Relaxed structures: Fm-3m Tl2PtCl6(111) on Fd-3m Ge(111)

1 cell of Tl2PtCl6(111) on 3 of Ge(111), with [1-10] along [1-21]; the film is strained by +1.1% and +1.1% in the plane and −0.5% along its normal. The learned potential PET-MAD placed the film on the substrate, for up to three pairs of terminations. DFT then relaxed up to 6 Å on each side of the interface, with the rest of the substrate held and the rest of the film rigid, and the same atoms of each slab alone.

The interface (24 Cl, 42 Ge, 3 H, 4 Pt and 8 Tl atoms), relaxed in r2SCAN+rVV10:
81
Lattice="0 6.9296 0 -6.0012 -3.4648 0 0 0 57.6" pbc="T T F"
H -5.991 1.156 6.542
H -1.99 1.156 6.542
H -3.99 4.621 6.542
Ge -5.992 1.157 8.084
Ge -1.992 1.157 8.084
Ge -3.992 4.622 8.084
Ge -5.993 -1.153 8.863
Ge -3.993 2.312 8.863
Ge -1.992 5.776 8.863
Ge -5.994 -1.154 11.308
Ge -3.993 2.311 11.308
Ge -1.993 5.775 11.308
Ge -3.994 0.001 12.13
Ge -5.994 3.465 12.13
Ge -1.993 3.465 12.13
Ge -4.001 0 14.579
Ge 0 0 14.579
Ge -2 3.465 14.579
Ge -4.001 -2.31 15.396
Ge -2 1.155 15.396
Ge 0 4.62 15.396
Ge -4.001 -2.31 17.846
Ge -2 1.155 17.846
Ge 0 4.62 17.846
Ge -2 -1.155 18.662
Ge -4.001 2.31 18.662
Ge 0 2.31 18.662
Ge -2 -1.155 21.112
Ge -4.001 2.31 21.112
Ge 0 2.31 21.112
Ge -4.001 0 21.929
Ge 0 0 21.929
Ge -2 3.465 21.929
Ge -5.999 -3.461 24.39
Ge -3.975 0.005 24.389
Ge -1.995 3.444 24.37
Ge -3.976 4.617 25.181
Ge -0.004 4.605 25.161
Ge -1.981 1.155 25.274
Ge -3.881 4.671 27.632
Ge -0.046 4.678 27.599
Ge -1.976 1.107 27.782
Ge -5.92 -1.117 28.331
Ge -4.026 2.334 28.339
Ge -1.948 5.741 28.729
Cl -4.592 2.163 30.469
Cl -5.267 -1.311 30.565
Cl -1.97 3.946 30.863
Tl -1.929 0.273 31.911
Pt -0.172 3.543 32.201
Cl -4.352 -0.336 33.554
Cl -1.012 4.93 33.804
Cl -1.374 1.423 34.339
Tl -4.041 3.055 34.254
Cl -3.372 1.373 36.925
Tl -0.3 3.039 36.88
Cl -3.318 4.673 36.923
Cl -0.206 6.533 36.923
Pt -4.301 3.039 38.262
Cl -5.228 -2.223 39.599
Tl -2.301 -0.429 39.645
Cl -5.276 1.4 39.599
Cl -2.393 3.003 39.598
Tl -4.3 3.039 42.45
Cl -4.207 -0.397 42.492
Cl -1.317 1.208 42.492
Cl -1.371 4.838 42.495
Pt -2.3 -0.425 43.831
Cl -3.228 1.242 45.168
Tl -0.301 3.035 45.214
Cl -3.276 4.865 45.168
Cl -0.392 6.468 45.167
Tl -2.301 -0.426 48.048
Cl -5.355 -2.079 48.098
Cl -5.349 1.215 48.097
Cl -2.204 3.038 48.1
Pt -0.301 3.034 49.458
Tl -4.296 3.032 50.734
Cl -4.388 -0.437 50.792
Cl -1.262 1.373 50.784
Cl -1.257 4.691 50.791

The strained slab of Fm-3m Tl2PtCl6(111) alone (24 Cl, 4 Pt and 8 Tl atoms), relaxed in r2SCAN+rVV10:
36
Lattice="0 6.9296 0 -6.0012 -3.4648 0 0 0 33.6" pbc="T T F"
Cl -5.226 -2.109 7.101
Cl -5.215 1.202 7.102
Cl -2.085 3.019 7.101
Tl -2.173 -0.451 7.309
Pt -0.174 3.014 8.422
Cl -4.272 -0.458 9.779
Cl -1.13 1.369 9.78
Tl -4.174 3.013 9.774
Cl -1.119 4.665 9.78
Tl -0.172 3.014 12.636
Cl -3.245 1.348 12.681
Cl -3.191 4.648 12.678
Cl -0.079 6.508 12.679
Pt -4.174 3.014 14.018
Cl -5.101 -2.248 15.355
Tl -2.174 -0.454 15.4
Cl -5.149 1.375 15.354
Cl -2.265 2.979 15.354
Cl -4.079 -0.422 18.248
Cl -1.19 1.183 18.248
Tl -4.173 3.014 18.205
Cl -1.244 4.813 18.25
Pt -2.173 -0.45 19.587
Cl -3.1 1.217 20.924
Cl -3.149 4.84 20.923
Cl -0.265 6.443 20.923
Tl -0.173 3.01 20.969
Tl -2.174 -0.451 23.803
Cl -5.228 -2.104 23.854
Cl -5.222 1.19 23.853
Cl -2.077 3.013 23.855
Pt -0.173 3.009 25.214
Cl -4.261 -0.462 26.547
Cl -1.135 1.348 26.539
Tl -4.169 3.007 26.489
Cl -1.13 4.666 26.546
